Relaxed point defects in LaKN4Be4 (P4/nbm)

Each is one defect in a periodic cell, named by the atoms that it adds and removes. Nearby atoms may have rearranged, and its site needn't be the most stable one. Unless it was free, the lattice is the bulk crystal's, which may come from another functional.

One N vacancy (Be32K8La8N31, net moment 0.8 μB), relaxed in r2SCAN:
79
Lattice="-11.1737 0 0 0 -11.1737 0 5.5868 5.5868 8.0424" pbc="T T T"
La -4.188 -4.182 0.006
La -1.405 -1.399 0.006
N -2.327 -8.832 1.709
N 0.507 -7.96 1.709
N -5.151 -7.915 1.725
N -8.8 -6.094 1.709
N -3.258 -6.052 1.717
N -6.04 -5.113 1.694
N -0.445 -5.142 1.722
N -7.928 -3.26 1.709
N -2.329 -3.258 1.728
N -5.134 -2.32 1.709
N 0.465 -2.329 1.717
N -3.267 -0.453 1.709
N -8.845 -0.436 1.725
N -6.064 0.478 1.667
N -0.474 0.453 1.694
Be -0.673 -9.078 1.836
Be -9.06 -7.701 1.815
Be 0.704 -6.291 1.846
Be -7.682 -4.914 1.836
Be -6.275 -3.465 1.838
Be -4.905 -0.682 1.813
Be -2.122 0.688 1.838
Be -6.204 -9.096 1.945
Be -3.478 -7.695 1.852
Be -4.909 -6.263 1.851
Be -2.107 -4.911 1.855
Be -0.676 -3.48 1.855
Be -9.065 -2.109 1.852
Be -3.479 -2.108 1.855
Be 0.676 -0.678 1.851
Be -7.664 0.617 1.945
K -1.389 -6.995 4.015
K -4.19 -4.178 4.011
K 1.408 -4.198 4.015
K -6.972 -1.396 4.047
K -1.409 -1.397 4.011
K -4.191 1.385 4.047
K -6.961 -6.939 4.068
K 1.352 1.374 4.068
Be -3.478 -6.273 6.161
Be 2.105 -6.267 6.202
Be -6.284 -4.906 6.182
Be -0.688 -4.899 6.169
Be -2.115 -3.471 6.194
Be 3.472 -3.474 6.191
Be -4.908 -2.103 6.192
Be 0.686 -2.109 6.161
Be -3.484 -0.679 6.192
Be 2.111 -0.677 6.205
Be -6.278 0.691 6.213
Be -0.681 0.697 6.182
Be -2.113 2.115 6.191
Be 3.472 2.115 6.202
Be -4.91 3.476 6.205
Be 0.68 3.482 6.202
N -5.13 -6.046 6.302
N 0.454 -6.041 6.32
N -2.339 -5.124 6.305
N 3.246 -5.12 6.33
N -6.051 -3.254 6.323
N -0.462 -3.247 6.305
N -3.261 -2.326 6.322
N 2.332 -2.327 6.323
N -5.132 -0.455 6.338
N 0.459 -0.457 6.302
N -2.332 0.464 6.323
N -0.467 2.341 6.33
N -3.259 3.255 6.323
N 3.25 0.463 6.382
N -6.05 2.337 6.382
N 2.327 3.26 6.357
La -4.229 -4.218 7.972
La 1.38 -4.176 8.022
La -1.369 -1.358 7.972
La 4.183 -1.394 8.037
La -4.193 1.404 8.037
La -1.411 4.207 8.022
